Relaxed structures from a DFT study of the Al vacancy at the threading mixed (a+c) dislocation in AlN (P63mc)

They can include metastable forms and reference structures, such as a clean host or a free molecule. Learned potentials proposed many of the starting structures, and made any amorphous part.

The defect in the dipole's cell (Al335N336, charge -1), relaxed in r2SCAN:
671
Lattice="18.421 -18.8895 1.8583 18.7425 18.8895 -2.6399 0 0 9.9566" pbc="T T T"
N 13.543 11.782 -1.681
N 21.322 8.978 -1.506
N 16.701 11.742 -1.461
N 22.891 11.655 -1.539
Al 27.557 7.182 -1.405
N 19.827 11.696 -1.418
N 15.276 14.512 -1.354
Al 25.955 9.841 -1.262
N 21.544 14.376 -1.282
N 18.45 14.42 -1.248
Al 13.501 9.938 -1.131
Al 26.169 4.584 -0.988
Al 15.124 7.199 -0.981
Al 24.473 7.204 -1.042
Al 22.886 9.87 -0.985
Al 24.461 12.517 -1.018
N 20.375 17.097 -0.986
N 17.294 17.156 -0.977
Al 18.278 7.21 -0.863
Al 21.394 7.197 -0.882
Al 16.658 9.92 -0.927
Al 19.793 9.893 -0.877
Al 15.129 12.662 -0.925
Al 16.862 4.511 -0.776
Al 23.104 4.511 -0.798
Al 18.293 12.602 -0.79
Al 21.402 12.569 -0.818
Al 34.466 1.01 -0.675
Al 27.983 2.017 -0.655
Al 20 4.513 -0.739
N 31.647 4.741 -0.658
Al 31.397 1.252 -0.589
Al 18.715 1.815 -0.552
Al 21.817 1.816 -0.559
Al 24.916 1.853 -0.601
Al 16.929 15.34 -0.607
Al 20.05 15.285 -0.582
Al 29.597 -0.544 -0.485
Al 23.618 -0.877 -0.335
Al 26.694 -0.8 -0.33
Al 33.164 3.77 -0.262
Al 18.884 18.013 -0.292
Al 25.477 -3.563 -0.065
Al 9.44 0.45 -0.065
N 30.393 -4.292 0.021
Al 3.477 0.87 0.047
N 7.079 4.407 -0.019
Al 6.541 0.778 0.05
Al 27.194 -6.249 0.22
Al 13.182 -3.681 0.228
Al 28.68 -3.422 0.187
N 8.829 7.087 0.314
Al 5.403 3.536 0.376
N 10.372 4.263 0.49
N 27.448 7.236 0.474
N 10.404 9.899 0.481
Al 30.356 -6.133 0.575
N 8.71 -4.671 0.624
Al 8.607 3.427 0.6
N 25.9 9.882 0.622
Al 11.765 -6.373 0.69
N 29.168 4.557 0.746
Al 7.18 6.199 0.701
N 11.969 7.104 0.671
N 7.173 -7.285 0.794
N 24.435 7.213 0.847
N 13.523 9.933 0.786
N 26.062 4.578 0.883
Al 29.034 6.427 0.914
N 15.138 7.184 0.932
N 22.856 9.888 0.908
N 24.408 12.561 0.869
Al 10.265 -9.028 0.966
Al 10.266 -3.883 0.982
N 32.651 -1.572 0.952
N 13.695 4.405 0.981
N 18.286 7.203 1.041
N 21.386 7.196 1.014
Al 27.475 9 1.037
N 16.668 9.92 0.98
N 19.785 9.901 1.023
N 15.148 12.669 0.985
Al 32.196 -3.383 1.12
N 16.88 4.489 1.132
N 23.086 4.499 1.099
Al 10.36 6.115 1.055
N 18.281 12.617 1.113
N 21.369 12.595 1.078
Al 8.743 -6.42 1.197
N 5.812 -4.578 1.165
N 34.503 1.036 1.225
N 28.058 1.944 1.23
N 20.008 4.499 1.163
Al 11.939 8.963 1.215
N 29.622 -0.912 1.294
N 31.426 1.339 1.315
N 12.514 1.607 1.342
N 15.629 1.759 1.332
N 21.84 1.795 1.344
N 24.957 1.822 1.308
N 20.004 15.317 1.319
N 16.893 15.355 1.298
N 18.736 1.795 1.352
Al 27.582 3.716 1.437
Al 13.566 6.252 1.435
Al 26.006 6.351 1.363
Al 24.417 8.987 1.394
Al 13.513 11.776 1.379
N 7.79 -1.969 1.497
Al 15.081 9.016 1.478
Al 22.908 11.653 1.549
N 4.715 -1.838 1.6
N 11.332 -1.323 1.638
N 14.368 -0.994 1.642
N 17.459 -0.92 1.584
N 20.548 -0.912 1.561
N 23.636 -0.903 1.564
N 26.708 -0.853 1.573
Al 34.249 -0.79 1.597
Al 12.177 3.434 1.557
N 33.248 3.813 1.619
Al 16.731 6.31 1.618
Al 22.954 6.301 1.581
Al 18.228 9.01 1.6
Al 21.341 8.987 1.575
Al 16.686 11.726 1.606
N 18.835 18.049 1.607
N 22.291 -14.394 1.693
N 19.15 -14.345 1.684
Al 7.373 -3.751 1.723
Al 15.345 3.579 1.736
Al 24.662 3.635 1.72
Al 19.861 6.306 1.662
Al 19.824 11.686 1.66
Al 15.24 14.461 1.698
N 16.043 -14.28 1.79
N 20.902 -11.694 1.847
N 19.253 -3.617 1.765
N 22.355 -3.621 1.761
N 25.486 -3.601 1.845
Al 31.245 -0.489 1.784
N 9.415 0.48 1.798
Al 18.483 3.609 1.803
Al 21.59 3.606 1.793
Al 18.425 14.393 1.823
Al 21.529 14.357 1.8
Al 18.815 -17.971 1.916
N 17.79 -11.652 1.908
N 24.061 -11.747 1.927
N 19.411 -8.998 1.934
N 22.536 -9.027 1.933
N 17.837 -6.312 1.948
N 20.936 -6.321 1.88
N 24.063 -6.328 1.938
N 16.182 -3.632 1.863
N 6.551 0.815 1.94
N 3.5 0.895 1.946
N 30.029 4.031 1.94
Al 4.38 -3.647 1.977
Al 14.144 0.834 2.022
Al 17.226 0.896 2.011
Al 20.325 0.903 2.008
Al 23.442 0.917 1.988
Al 26.606 0.984 1.964
Al 33.048 2.006 1.963
Al 29.829 2.127 1.997
N 14.697 -11.609 2.128
N 16.318 -8.984 2.082
N 25.684 -9.045 2.071
N 27.207 -6.296 2.13
N 13.156 -3.751 2.095
N 28.658 -3.565 2.096
Al 17.255 17.118 2.095
Al 20.342 17.072 2.089
Al 20.683 -15.295 2.182
Al 17.568 -15.248 2.229
N 14.775 -6.334 2.162
Al 19.04 -1.805 2.226
Al 22.131 -1.8 2.217
Al 25.229 -1.765 2.245
Al 11.175 0.522 2.185
Al 15.964 -1.824 2.289
Al 28.325 -1.697 2.254
Al 9.495 -1.506 2.338
Al 6.335 -1.021 2.275
Al 3.226 -0.926 2.324
N 5.427 3.571 2.284
Al 19.327 -12.587 2.404
Al 22.444 -12.624 2.407
N 13.248 -8.953 2.397
Al 20.824 -4.51 2.39
Al 23.944 -4.502 2.43
Al 12.911 -1.962 2.395
Al 31.747 4.638 2.438
Al 16.245 -12.543 2.533
Al 20.963 -9.911 2.493
Al 19.398 -7.207 2.512
Al 22.502 -7.219 2.502
N 30.402 -6.161 2.494
Al 17.746 -4.511 2.451
N 8.615 3.43 2.488
N 11.667 -11.549 2.594
Al 17.872 -9.89 2.571
Al 24.09 -9.942 2.559
Al 25.639 -7.216 2.624
N 11.707 -6.326 2.569
Al 14.723 -4.548 2.643
Al 27.104 -4.456 2.598
Al 8.185 1.587 2.648
Al 5.097 1.74 2.645
Al 2.011 1.802 2.634
N 7.21 6.219 2.611
Al 16.335 -7.211 2.664
Al 27.24 -9.959 2.766
Al 14.806 -9.869 2.807
N 10.191 -8.973 2.843
N 10.138 -3.645 2.752
N 28.916 6.482 2.768
Al 13.198 -12.521 2.863
Al 28.795 -7.137 2.889
N 27.407 9.012 2.926
Al 13.29 -7.199 2.98
N 32.137 -3.427 3
Al 7.081 4.369 3.043
N 10.417 6.118 2.978
N 8.681 -6.349 3.075
Al 11.701 -4.541 3.089
Al 30.385 -4.314 3.076
N 11.973 8.95 3.133
Al 11.777 -9.834 3.224
N 27.466 3.685 3.281
N 13.593 6.237 3.347
N 25.942 6.324 3.26
N 24.371 8.974 3.285
N 13.542 11.777 3.298
Al 10.256 -7.235 3.439
N 12.155 3.447 3.449
Al 28.944 4.761 3.4
Al 8.799 7.078 3.374
N 15.099 9.011 3.389
N 22.888 11.66 3.44
N 34.195 -0.762 3.491
N 16.725 6.295 3.525
N 22.904 6.279 3.478
N 18.226 9.006 3.504
N 21.318 8.98 3.472
Al 10.377 9.899 3.543
N 16.704 11.735 3.515
N 7.273 -3.66 3.59
N 15.321 3.559 3.643
N 24.583 3.6 3.617
Al 10.43 4.295 3.58
N 19.833 6.289 3.564
Al 27.477 7.292 3.626
N 19.826 11.695 3.56
N 15.293 14.488 3.614
Al 8.828 -4.617 3.743
N 31.213 -0.49 3.672
N 18.446 3.584 3.707
N 21.535 3.576 3.694
Al 11.952 7.118 3.731
Al 25.933 9.874 3.722
N 18.453 14.415 3.729
N 21.544 14.378 3.697
N 18.844 -17.947 3.818
N 33.06 2.029 3.842
Al 13.5 9.934 3.847
Al 7.218 -7.258 3.889
N 4.314 -3.601 3.869
N 14.118 0.802 3.918
N 17.191 0.865 3.911
N 20.283 0.872 3.91
N 23.396 0.881 3.89
N 26.568 0.97 3.867
Al 24.444 7.215 3.937
Al 32.591 -1.641 3.972
N 29.867 2.078 3.968
Al 13.672 4.449 4.042
Al 15.122 7.198 3.997
Al 22.876 9.876 3.996
Al 24.453 12.529 3.962
N 17.289 17.144 3.998
N 20.373 17.096 3.992
N 20.707 -15.268 4.086
N 17.599 -15.218 4.125
N 19.001 -1.835 4.127
N 22.095 -1.831 4.119
N 25.2 -1.793 4.148
N 28.261 -1.733 4.148
N 11.159 0.556 4.061
Al 26.089 4.595 4.052
Al 18.275 7.21 4.115
Al 21.384 7.2 4.097
Al 16.658 9.916 4.051
Al 19.79 9.894 4.102
Al 15.135 12.649 4.053
N 15.924 -1.859 4.186
N 9.434 -1.388 4.243
N 6.277 -0.966 4.178
N 3.173 -0.881 4.225
Al 16.859 4.51 4.202
Al 19.988 4.513 4.242
Al 23.064 4.519 4.192
Al 18.293 12.599 4.188
Al 21.398 12.572 4.161
N 19.337 -12.562 4.301
N 22.461 -12.599 4.311
Al 5.825 -4.596 4.261
N 17.708 -4.533 4.346
N 20.797 -4.529 4.291
N 23.93 -4.52 4.339
N 12.892 -2.015 4.275
Al 34.506 0.985 4.308
Al 27.981 2.149 4.323
N 16.249 -12.505 4.421
N 20.963 -9.899 4.394
N 19.378 -7.21 4.409
N 22.497 -7.223 4.407
Al 31.49 1.219 4.386
Al 12.514 1.673 4.411
Al 15.613 1.79 4.405
Al 18.716 1.815 4.426
Al 21.822 1.814 4.416
Al 24.929 1.85 4.364
N 31.731 4.613 4.358
Al 16.936 15.33 4.373
Al 20.05 15.284 4.397
Al 17.357 -17.033 4.527
N 17.86 -9.874 4.464
N 24.103 -9.934 4.467
N 25.649 -7.225 4.538
N 14.664 -4.577 4.527
N 27.098 -4.478 4.515
N 8.138 1.649 4.541
N 1.977 1.842 4.532
N 5.062 1.786 4.545
N 16.298 -7.214 4.554
Al 7.736 -2.04 4.597
Al 20.532 -0.893 4.639
Al 23.623 -0.879 4.644
Al 29.659 -0.732 4.62
N 27.267 -9.968 4.683
N 14.778 -9.852 4.695
Al 4.681 -1.868 4.676
Al 11.299 -1.208 4.734
Al 14.355 -0.952 4.718
Al 17.445 -0.896 4.662
Al 26.7 -0.792 4.653
Al 33.32 3.717 4.683
Al 18.882 18.011 4.685
Al 19.188 -14.374 4.76
Al 22.311 -14.421 4.765
N 13.175 -12.455 4.754
N 28.824 -7.156 4.81
Al 19.242 -3.6 4.844
Al 22.338 -3.601 4.835
Al 16.11 -14.306 4.855
Al 20.915 -11.706 4.923
N 13.236 -7.214 4.863
Al 16.183 -3.607 4.948
Al 25.465 -3.564 4.916
Al 9.441 0.45 4.912
Al 24.055 -11.758 4.995
Al 17.822 -11.669 4.991
Al 19.422 -8.998 5.014
Al 22.531 -9.024 5.006
Al 17.846 -6.301 5.031
Al 20.931 -6.309 4.957
Al 24.048 -6.311 5.01
N 11.617 -4.616 4.958
N 30.367 -4.317 4.974
Al 6.543 0.777 5.028
Al 3.482 0.868 5.026
N 7.082 4.408 4.96
N 11.727 -9.829 5.101
Al 25.665 -9.04 5.139
Al 14.763 -11.638 5.218
Al 16.349 -8.986 5.17
Al 27.182 -6.268 5.203
Al 13.183 -3.677 5.205
Al 28.637 -3.527 5.15
N 28.936 4.726 5.231
N 10.197 -7.255 5.317
Al 14.8 -6.315 5.256
Al 30.388 3.651 5.29
N 8.831 7.09 5.292
Al 5.408 3.536 5.355
Al 13.304 -8.967 5.495
N 10.373 4.263 5.469
N 27.459 7.275 5.503
N 10.406 9.905 5.46
Al 30.354 -6.143 5.553
N 8.709 -4.655 5.604
Al 8.609 3.428 5.579
N 11.97 7.105 5.65
N 25.901 9.89 5.608
Al 11.763 -11.567 5.71
Al 11.764 -6.36 5.668
Al 7.182 6.2 5.68
N 7.163 -7.262 5.772
N 24.437 7.208 5.821
N 13.523 9.934 5.765
Al 10.246 -8.997 5.939
N 32.625 -1.615 5.874
N 26.152 4.55 5.941
Al 29.046 6.399 5.887
N 15.139 7.184 5.911
N 22.858 9.887 5.888
N 24.408 12.565 5.85
Al 10.265 -3.867 5.965
N 13.695 4.405 5.96
Al 10.361 6.117 6.034
N 18.287 7.202 6.02
N 21.389 7.195 5.994
Al 27.482 9.024 6.039
N 16.67 9.918 5.959
N 19.786 9.901 6.002
N 15.154 12.664 5.964
N 5.809 -4.57 6.143
Al 32.234 -3.421 6.09
N 16.881 4.489 6.111
N 20.011 4.499 6.143
N 23.095 4.502 6.084
N 18.283 12.617 6.092
N 21.37 12.595 6.057
Al 8.737 -6.404 6.176
N 34.525 1.017 6.208
N 31.536 1.23 6.245
N 28.009 2.021 6.201
Al 11.939 8.965 6.195
N 12.514 1.607 6.319
N 15.628 1.759 6.31
N 18.734 1.795 6.329
N 21.836 1.795 6.319
N 24.932 1.817 6.26
Al 26.014 6.351 6.342
N 20.005 15.318 6.299
N 16.898 15.356 6.28
N 17.332 -16.996 6.423
N 29.577 -0.58 6.4
Al 13.566 6.253 6.414
Al 24.419 8.984 6.372
Al 13.516 11.778 6.36
N 7.788 -1.963 6.477
N 20.547 -0.912 6.54
N 23.633 -0.9 6.543
N 26.692 -0.82 6.535
Al 12.178 3.434 6.536
Al 15.081 9.017 6.457
Al 22.908 11.653 6.528
N 4.713 -1.834 6.578
N 11.329 -1.326 6.616
N 14.367 -0.994 6.62
N 17.458 -0.921 6.563
Al 34.244 -0.804 6.565
Al 27.829 3.848 6.578
N 33.346 3.77 6.561
Al 16.732 6.31 6.597
Al 19.863 6.306 6.642
Al 22.959 6.302 6.567
Al 18.229 9.009 6.58
Al 21.342 8.986 6.555
Al 16.689 11.724 6.586
Al 19.825 11.686 6.639
N 18.844 18.053 6.584
N 22.3 -14.393 6.67
N 16.104 -14.273 6.741
N 19.173 -14.343 6.657
Al 7.37 -3.743 6.703
N 19.253 -3.618 6.744
N 22.357 -3.62 6.74
Al 15.345 3.579 6.715
Al 24.69 3.628 6.679
Al 15.248 14.456 6.684
N 20.909 -11.692 6.824
N 16.182 -3.633 6.842
N 25.493 -3.587 6.825
Al 31.333 -0.538 6.814
N 9.416 0.483 6.775
Al 18.485 3.609 6.782
Al 21.597 3.606 6.773
Al 18.427 14.394 6.803
Al 21.529 14.357 6.779
Al 18.83 -17.977 6.896
N 17.802 -11.651 6.884
N 24.065 -11.744 6.906
N 19.415 -8.997 6.912
N 22.539 -9.025 6.911
N 17.838 -6.313 6.927
N 20.938 -6.321 6.858
N 24.067 -6.323 6.916
N 6.552 0.818 6.918
N 3.502 0.896 6.925
Al 26.566 1.023 6.922
Al 4.377 -3.642 6.956
N 28.674 -3.504 7.034
Al 14.144 0.833 7
Al 17.225 0.896 6.989
Al 20.323 0.904 6.985
Al 23.434 0.921 6.968
Al 29.741 1.602 6.988
Al 33.055 1.99 6.959
N 14.719 -11.627 7.102
N 16.321 -8.988 7.061
N 25.688 -9.038 7.051
N 14.777 -6.336 7.141
N 27.216 -6.273 7.113
N 13.157 -3.753 7.073
Al 17.27 17.127 7.075
Al 20.346 17.075 7.068
Al 17.609 -15.252 7.202
Al 20.697 -15.296 7.161
Al 19.039 -1.805 7.205
Al 22.13 -1.8 7.196
Al 25.229 -1.751 7.226
Al 28.295 -1.645 7.219
Al 11.176 0.522 7.163
N 30.368 3.529 7.153
Al 15.963 -1.825 7.268
Al 9.491 -1.495 7.316
Al 6.332 -1.017 7.254
Al 3.224 -0.924 7.302
N 5.431 3.572 7.263
Al 19.339 -12.586 7.381
Al 22.45 -12.622 7.386
N 13.257 -8.96 7.377
Al 17.747 -4.512 7.43
Al 20.826 -4.51 7.369
Al 23.951 -4.496 7.41
Al 12.91 -1.964 7.375
Al 16.271 -12.548 7.515
Al 17.878 -9.89 7.549
Al 20.966 -9.909 7.471
Al 24.094 -9.938 7.537
Al 19.4 -7.206 7.491
Al 22.506 -7.215 7.48
N 11.713 -6.33 7.547
N 30.405 -6.147 7.477
N 8.618 3.431 7.467
Al 31.878 4.565 7.466
N 11.7 -11.567 7.572
Al 16.336 -7.214 7.642
Al 25.646 -7.204 7.605
Al 14.723 -4.551 7.622
Al 27.126 -4.421 7.585
Al 8.185 1.588 7.628
Al 5.098 1.741 7.624
Al 2.013 1.802 7.613
N 7.212 6.22 7.59
Al 27.241 -9.955 7.745
N 10.142 -3.649 7.738
Al 13.229 -12.545 7.822
Al 14.811 -9.881 7.786
N 10.201 -8.977 7.818
N 29.019 6.225 7.785
Al 28.799 -7.128 7.87
N 27.444 8.955 7.917
Al 13.293 -7.206 7.959
N 32.161 -3.448 7.963
Al 7.082 4.37 8.022
N 10.418 6.119 7.957
N 8.685 -6.352 8.054
Al 11.703 -4.546 8.068
Al 30.422 -4.301 8.08
N 11.974 8.952 8.112
Al 11.786 -9.851 8.201
N 25.962 6.31 8.217
N 13.594 6.238 8.325
N 24.381 8.962 8.26
Al 10.262 -7.239 8.415
N 12.155 3.448 8.427
Al 8.8 7.08 8.352
N 15.099 9.013 8.368
N 34.218 -0.757 8.462
N 27.759 3.745 8.494
N 16.728 6.296 8.503
N 19.839 6.29 8.543
N 22.921 6.276 8.461
N 18.227 9.008 8.483
Al 10.378 9.903 8.521
N 7.275 -3.659 8.57
N 15.323 3.559 8.622
N 24.639 3.588 8.567
Al 10.43 4.295 8.559
Al 8.829 -4.62 8.719
N 31.313 -0.542 8.664
N 18.452 3.585 8.686
N 21.555 3.578 8.673
Al 29.566 4.445 8.723
Al 11.953 7.119 8.709
N 18.852 -17.951 8.797
N 4.314 -3.599 8.849
N 26.498 0.97 8.835
N 29.59 1.315 8.839
N 32.991 2.058 8.847
Al 7.218 -7.252 8.871
N 14.118 0.801 8.897
N 17.19 0.865 8.889
N 20.28 0.874 8.888
N 23.384 0.887 8.874
Al 32.649 -1.642 9.009
N 11.159 0.555 9.039
Al 13.673 4.449 9.02
N 20.717 -15.268 9.065
N 17.627 -15.223 9.102
N 18.999 -1.835 9.105
N 22.092 -1.83 9.098
N 25.188 -1.795 9.128
N 28.232 -1.704 9.075
Al 5.824 -4.594 9.241
N 15.923 -1.861 9.165
N 9.433 -1.385 9.22
N 6.277 -0.964 9.157
N 3.175 -0.879 9.203
N 19.345 -12.562 9.28
N 22.465 -12.597 9.289
N 17.707 -4.535 9.325
N 20.799 -4.529 9.27
N 23.936 -4.52 9.318
N 12.89 -2.018 9.254
N 16.27 -12.517 9.404
N 17.864 -9.875 9.442
N 20.965 -9.898 9.372
N 24.106 -9.931 9.445
N 19.379 -7.21 9.388
N 22.499 -7.221 9.385
Al 12.514 1.673 9.39
Al 15.613 1.79 9.384
Al 17.363 -17.037 9.506
N 16.298 -7.219 9.532
N 25.657 -7.216 9.517
N 14.663 -4.583 9.507
N 27.133 -4.448 9.498
N 8.137 1.65 9.519
N 1.969 1.843 9.511
N 5.059 1.787 9.523
Al 7.736 -2.039 9.575
Al 17.443 -0.897 9.64
Al 20.53 -0.892 9.617
Al 19.199 -14.375 9.742
Al 22.315 -14.42 9.744
N 13.216 -12.516 9.682
N 27.269 -9.966 9.662
N 14.783 -9.869 9.671
Al 4.682 -1.866 9.655
Al 11.298 -1.209 9.713
Al 14.354 -0.953 9.696
N 13.236 -7.232 9.843
N 28.831 -7.149 9.788
Al 19.243 -3.6 9.822
Al 22.342 -3.601 9.812
Al 16.142 -14.317 9.853
Al 20.918 -11.705 9.902
Al 20.932 -6.309 9.935
N 11.621 -4.628 9.937
Al 16.182 -3.61 9.926
Al 24.057 -11.756 9.974
Al 17.83 -11.669 9.972
Al 19.424 -8.998 9.992
Al 22.533 -9.023 9.985
Al 17.845 -6.303 10.009
Al 24.051 -6.309 9.988
N 11.735 -9.889 10.079
Al 16.347 -8.992 10.148
Al 25.668 -9.035 10.117
Al 14.767 -11.66 10.191
Al 14.797 -6.324 10.234
N 10.204 -7.281 10.295
Al 13.301 -8.992 10.47
Al 11.793 -11.655 10.672
N 17.31 -16.992 11.402
